Relaxed structures: Fm-3m CoSi2(110) on Cm ScAl3N4(010) [wurtzite (11-20)]

6 cells of CoSi2(110) on 2 of ScAl3N4(010), with [001] along [101]; the film is strained by −0.7% and −4.8% in the plane and +2.4% along its normal. The learned potential PET-MAD placed the film on the substrate, for up to three pairs of terminations. DFT then relaxed up to 6 Å on each side of the interface, with the rest of the substrate held and the rest of the film rigid, and the same atoms of each slab alone.

The interface (72 Al, 42 Co, 96 N, 24 Sc and 84 Si atoms), relaxed in r2SCAN+rVV10:
318
Lattice="0.0003 10.1111 0 -11.1839 0 0 0 0 44.8" pbc="T T F"
Sc -8.468 4.989 6.751
Sc -2.876 4.989 6.751
N -6.631 9.406 6.832
N -1.039 9.406 6.832
N -6.542 4.471 7.035
N -0.95 4.471 7.035
N -8.326 1.934 7.117
N -2.735 1.934 7.117
N -8.405 6.927 7.112
N -2.813 6.927 7.112
Al -8.17 0.13 7.201
Al -2.578 0.13 7.201
Al -6.777 7.66 7.236
Al -1.185 7.66 7.236
Al -6.7 2.709 7.328
Al -1.108 2.709 7.328
N -9.457 4.414 8.445
N -3.865 4.414 8.445
Sc -11.158 10.06 8.427
Sc -5.566 10.06 8.427
Al -5.61 5.096 8.524
Al -0.018 5.096 8.524
N -11.178 2.033 8.622
N -5.586 2.033 8.622
Al -9.355 2.548 8.572
Al -3.763 2.548 8.572
N -11.182 7.06 8.579
N -5.59 7.06 8.579
Al -9.315 7.601 8.567
Al -3.723 7.601 8.567
N -9.179 9.515 8.565
N -3.587 9.515 8.565
Sc -8.412 5.04 10.103
Sc -2.819 5.04 10.103
N -6.603 9.48 10.104
N -1.011 9.48 10.104
Al -8.343 0.035 10.171
Al -2.751 0.035 10.171
N -8.364 2.008 10.176
N -2.772 2.008 10.176
Al -6.498 2.615 10.213
Al -0.906 2.615 10.213
N -6.408 4.523 10.168
N -0.816 4.523 10.168
N -8.4 7.117 10.191
N -2.808 7.117 10.191
Al -6.548 7.603 10.197
Al -0.956 7.603 10.197
N -11.182 2.079 11.757
N -5.59 2.079 11.757
Al -9.321 2.544 11.757
Al -3.729 2.544 11.757
N -9.426 4.414 11.757
N -3.834 4.414 11.757
Al -11.147 5.108 11.757
Al -5.555 5.108 11.757
N -11.145 7.068 11.757
N -5.553 7.068 11.757
Al -9.277 7.681 11.757
Al -3.685 7.681 11.757
N -9.186 9.583 11.757
N -3.594 9.583 11.757
Sc -11.182 10.11 11.757
Sc -5.59 10.11 11.757
Al -8.351 0.052 13.358
Al -2.759 0.052 13.358
N -8.349 2.012 13.358
N -2.757 2.012 13.358
Al -6.482 2.625 13.358
Al -0.89 2.625 13.358
N -6.39 4.527 13.358
N -0.798 4.527 13.358
Sc -8.386 5.054 13.358
Sc -2.795 5.054 13.358
N -8.385 7.134 13.358
N -2.793 7.134 13.358
Al -6.525 7.6 13.358
Al -0.933 7.6 13.358
N -6.63 9.47 13.358
N -1.038 9.47 13.358
N -11.182 2.079 14.959
N -5.59 2.079 14.959
Al -9.321 2.544 14.959
Al -3.729 2.544 14.959
N -9.426 4.414 14.959
N -3.834 4.414 14.959
Al -11.147 5.108 14.959
Al -5.555 5.108 14.959
N -11.145 7.068 14.959
N -5.553 7.068 14.959
Al -9.277 7.681 14.959
Al -3.685 7.681 14.959
N -9.186 9.583 14.959
N -3.594 9.583 14.959
Sc -11.182 10.11 14.959
Sc -5.59 10.11 14.959
Al -8.351 0.052 16.559
Al -2.759 0.052 16.559
N -8.349 2.012 16.559
N -2.757 2.012 16.559
Al -6.482 2.625 16.559
Al -0.89 2.625 16.559
N -6.39 4.527 16.559
N -0.798 4.527 16.559
Sc -8.386 5.054 16.559
Sc -2.795 5.054 16.559
N -8.385 7.134 16.559
N -2.793 7.134 16.559
Al -6.525 7.6 16.559
Al -0.933 7.6 16.559
N -6.63 9.47 16.559
N -1.038 9.47 16.559
N -11.182 2.079 18.16
N -5.59 2.079 18.16
Al -9.321 2.544 18.16
Al -3.729 2.544 18.16
N -9.426 4.414 18.16
N -3.834 4.414 18.16
Al -11.147 5.108 18.16
Al -5.555 5.108 18.16
N -11.145 7.068 18.16
N -5.553 7.068 18.16
Al -9.277 7.681 18.16
Al -3.685 7.681 18.16
N -9.186 9.583 18.16
N -3.594 9.583 18.16
Sc -11.182 10.11 18.16
Sc -5.59 10.11 18.16
Al -2.739 0.066 19.706
N -8.384 7.129 19.735
N -2.786 7.057 19.724
Al -6.526 7.626 19.724
Al -0.953 7.585 19.74
Al -8.349 0.066 19.763
N -8.353 2.034 19.766
N -2.777 2.045 19.78
Al -6.471 2.625 19.771
Al -0.904 2.63 19.752
N -6.378 4.526 19.768
N -0.836 4.525 19.753
Sc -8.392 5.045 19.784
N -6.613 9.508 19.79
N -1.019 9.473 19.764
Sc -2.834 4.991 19.852
N -3.571 9.482 21.191
N -0.028 2.101 21.346
Al -9.364 2.577 21.33
N -11.182 7.035 21.316
N -5.544 7.057 21.279
Al -3.676 7.6 21.315
Al -9.338 7.684 21.289
N -9.248 9.601 21.342
Sc -5.515 0.035 21.401
Sc -0.035 0.027 21.401
N -5.577 2.112 21.386
Al -3.719 2.571 21.442
N -9.487 4.441 21.385
Al -5.554 5.106 21.375
Al -0.052 5.087 21.385
N -3.799 4.452 21.615
Al -6.584 7.7 22.729
Al -2.731 10.024 22.728
N -8.353 7.135 22.805
N -6.734 9.545 22.844
Al -8.393 0.166 22.894
N -2.736 1.871 22.935
N -8.356 2.092 22.923
N -6.528 4.553 22.902
Al -0.941 7.539 22.929
Al -6.494 2.643 22.985
Al -0.921 2.555 23.009
Sc -8.501 5.085 23.002
N -2.811 7.053 22.966
N -1.037 9.393 23.001
N -0.884 4.497 23.05
Sc -2.926 4.995 23.423
N -3.944 9.679 24.073
N -11.037 1.801 24.343
N -10.887 7.065 24.284
N -5.666 7.311 24.32
Al -9.404 2.598 24.42
Al -6.002 5.482 24.403
Al -9.167 7.739 24.355
Al -3.687 1.355 24.538
Al -11.14 5.214 24.549
Al -3.739 7.844 24.468
N -5.624 1.988 24.56
N -8.999 9.62 24.586
Sc -5.952 9.67 24.688
Sc -11.155 9.868 24.679
N -9.402 4.48 24.775
N -4.534 4.6 25.054
Si -4.861 3.06 25.833
Si -8.633 5.316 26.247
Si -8.687 0.283 26.265
Co -6.706 6.817 26.262
Co -6.733 1.675 26.429
Co -10.559 6.95 26.366
Co -10.601 1.741 26.453
Si -4.675 5.547 26.597
Si -1.267 3.107 26.695
Si -1.267 5.574 26.68
Co -3.017 6.972 26.694
Si -1.255 8.259 26.675
Si -1.386 0.578 26.83
Co -3.204 1.92 26.808
Si -8.612 2.762 26.815
Si -8.598 7.846 26.82
Si -4.877 8.137 26.882
Si -4.875 0.462 27.005
Co -4.853 4.041 28.215
Si -6.69 5.495 28.321
Si -10.449 5.622 28.344
Co -8.617 4.288 28.366
Co -8.634 9.296 28.402
Si -10.502 0.508 28.457
Si -6.823 0.491 28.5
Si -6.775 2.944 28.504
Si -10.515 2.983 28.467
Si -3.034 5.543 28.516
Si -6.752 7.987 28.505
Si -10.556 8.058 28.481
Co -1.111 4.349 28.605
Si -3.065 0.515 28.685
Si -2.911 3.037 28.705
Si -3.042 8.08 28.665
Co -1.205 9.362 28.655
Co -4.944 9.314 28.787
Si -4.906 5.422 30.34
Si -8.622 0.424 30.403
Co -10.449 1.73 30.403
Co -6.776 1.734 30.42
Si -8.62 3.036 30.395
Si -4.899 2.994 30.405
Si -8.631 5.482 30.387
Co -6.743 6.704 30.353
Co -10.465 6.779 30.383
Si -8.6 8.05 30.415
Si -1.138 0.482 30.517
Co -3.001 1.764 30.526
Si -1.108 3.022 30.47
Si -1.14 5.527 30.507
Co -3.06 6.711 30.459
Si -1.177 8.035 30.487
Si -4.882 0.505 30.572
Si -4.898 7.986 30.561
Si -10.477 0.465 32.368
Si -6.749 0.465 32.368
Si -3.021 0.465 32.368
Si -10.477 2.964 32.368
Si -6.749 2.964 32.368
Si -3.021 2.964 32.368
Co -8.613 4.243 32.368
Co -4.885 4.243 32.368
Co -1.157 4.243 32.368
Si -10.477 5.521 32.368
Si -6.749 5.521 32.368
Si -3.021 5.521 32.368
Si -10.476 8.02 32.368
Si -6.748 8.02 32.368
Si -3.021 8.02 32.368
Co -8.613 9.299 32.368
Co -4.885 9.299 32.368
Co -1.157 9.299 32.368
Si -8.613 0.447 34.249
Si -4.885 0.447 34.249
Si -1.157 0.447 34.249
Si -8.613 5.502 34.249
Si -4.885 5.502 34.249
Si -1.157 5.502 34.249
Co -10.478 1.716 34.31
Co -6.75 1.716 34.31
Co -3.022 1.716 34.31
Si -8.613 2.989 34.251
Si -4.885 2.989 34.251
Si -1.157 2.989 34.251
Co -10.478 6.772 34.31
Co -6.75 6.772 34.31
Co -3.022 6.772 34.31
Si -8.613 8.044 34.251
Si -4.885 8.044 34.251
Si -1.157 8.044 34.251
Co -8.614 4.247 36.124
Co -4.886 4.247 36.124
Co -1.158 4.247 36.124
Co -8.614 9.302 36.124
Co -4.886 9.302 36.124
Co -1.158 9.302 36.124
Si -10.478 0.473 36.231
Si -6.75 0.473 36.231
Si -3.022 0.473 36.231
Si -10.477 2.966 36.229
Si -6.749 2.966 36.229
Si -3.021 2.966 36.229
Si -10.478 5.529 36.231
Si -6.75 5.529 36.231
Si -3.022 5.529 36.231
Si -10.477 8.022 36.229
Si -6.749 8.022 36.229
Si -3.021 8.022 36.229
Si -8.618 0.423 38.069
Si -4.89 0.423 38.069
Si -1.162 0.423 38.069
Co -10.484 1.721 38.107
Co -6.755 1.721 38.107
Co -3.027 1.721 38.107
Si -8.618 3.016 38.068
Si -4.89 3.016 38.068
Si -1.162 3.016 38.068
Si -8.618 5.479 38.069
Si -4.89 5.479 38.069
Si -1.162 5.479 38.069
Co -10.483 6.776 38.107
Co -6.755 6.776 38.107
Co -3.027 6.776 38.107
Si -8.618 8.072 38.068
Si -4.89 8.072 38.068
Si -1.162 8.072 38.068

The strained slab of Fm-3m CoSi2(110) alone (42 Co and 84 Si atoms), relaxed in r2SCAN+rVV10:
126
Lattice="0.0003 10.1111 0 -11.1839 0 0 0 0 25.6" pbc="T T F"
Co -10.449 1.767 7.003
Co -6.721 1.767 7.003
Co -2.993 1.767 7.003
Co -10.449 6.822 7.003
Co -6.721 6.822 7.003
Co -2.993 6.822 7.003
Si -8.585 0.459 7.067
Si -4.857 0.459 7.067
Si -1.129 0.459 7.067
Si -8.585 3.074 7.067
Si -4.857 3.074 7.067
Si -1.129 3.074 7.067
Si -8.585 5.515 7.067
Si -4.857 5.515 7.067
Si -1.129 5.515 7.067
Si -8.585 8.13 7.067
Si -4.857 8.13 7.067
Si -1.129 8.13 7.067
Si -10.449 0.528 8.918
Si -6.721 0.528 8.918
Si -2.993 0.528 8.918
Si -10.449 3.004 8.919
Si -6.721 3.004 8.919
Si -2.993 3.004 8.919
Si -10.449 5.584 8.918
Si -6.721 5.584 8.918
Si -2.993 5.584 8.918
Si -10.448 8.06 8.919
Si -6.721 8.06 8.919
Si -2.993 8.06 8.919
Co -8.585 4.294 9.007
Co -4.856 4.294 9.007
Co -1.129 4.294 9.007
Co -8.584 9.35 9.007
Co -4.856 9.35 9.007
Co -1.128 9.35 9.007
Si -8.585 0.486 10.896
Si -4.857 0.486 10.896
Si -1.129 0.486 10.896
Co -10.449 1.765 10.857
Co -6.721 1.765 10.857
Co -2.993 1.765 10.857
Si -8.585 3.045 10.896
Si -4.857 3.045 10.896
Si -1.129 3.045 10.896
Si -8.585 5.542 10.896
Si -4.857 5.542 10.896
Si -1.129 5.542 10.896
Co -10.449 6.821 10.857
Co -6.721 6.821 10.857
Co -2.993 6.821 10.857
Si -8.585 8.101 10.896
Si -4.856 8.101 10.896
Si -1.129 8.101 10.896
Si -10.449 0.515 12.8
Si -6.721 0.515 12.8
Si -2.993 0.515 12.8
Si -10.448 3.014 12.8
Si -6.72 3.014 12.8
Si -2.992 3.014 12.8
Co -8.584 4.293 12.801
Co -4.856 4.293 12.801
Co -1.128 4.293 12.801
Si -10.448 5.571 12.8
Si -6.721 5.571 12.8
Si -2.993 5.571 12.8
Si -10.448 8.069 12.8
Si -6.72 8.069 12.8
Si -2.992 8.069 12.8
Co -8.584 9.349 12.801
Co -4.856 9.349 12.801
Co -1.128 9.349 12.801
Si -8.584 0.497 14.681
Si -4.856 0.497 14.681
Si -1.128 0.497 14.681
Co -10.45 1.766 14.743
Co -6.722 1.766 14.743
Co -2.994 1.766 14.743
Si -8.584 3.039 14.683
Si -4.856 3.039 14.683
Si -1.129 3.039 14.683
Si -8.584 5.552 14.681
Si -4.856 5.552 14.681
Si -1.128 5.552 14.681
Co -10.45 6.822 14.743
Co -6.721 6.822 14.743
Co -2.994 6.822 14.743
Si -8.584 8.094 14.683
Si -4.856 8.094 14.683
Si -1.128 8.094 14.683
Co -8.586 4.296 16.557
Co -4.858 4.296 16.557
Co -1.13 4.296 16.557
Co -8.586 9.352 16.557
Co -4.858 9.352 16.557
Co -1.13 9.352 16.557
Si -10.449 0.523 16.664
Si -6.721 0.523 16.664
Si -2.993 0.523 16.664
Si -10.449 3.016 16.662
Si -6.721 3.016 16.662
Si -2.993 3.016 16.662
Si -10.449 5.578 16.664
Si -6.721 5.578 16.664
Si -2.993 5.578 16.664
Si -10.448 8.072 16.662
Si -6.721 8.072 16.662
Si -2.993 8.072 16.662
Si -8.59 0.473 18.502
Si -4.862 0.473 18.502
Si -1.134 0.473 18.502
Co -10.455 1.771 18.54
Co -6.727 1.771 18.54
Co -2.999 1.771 18.54
Si -8.589 3.066 18.5
Si -4.861 3.066 18.5
Si -1.133 3.066 18.5
Si -8.59 5.528 18.502
Si -4.862 5.528 18.502
Si -1.134 5.528 18.502
Co -10.455 6.826 18.54
Co -6.727 6.826 18.54
Co -2.999 6.826 18.54
Si -8.589 8.122 18.5
Si -4.861 8.122 18.5
Si -1.133 8.122 18.5
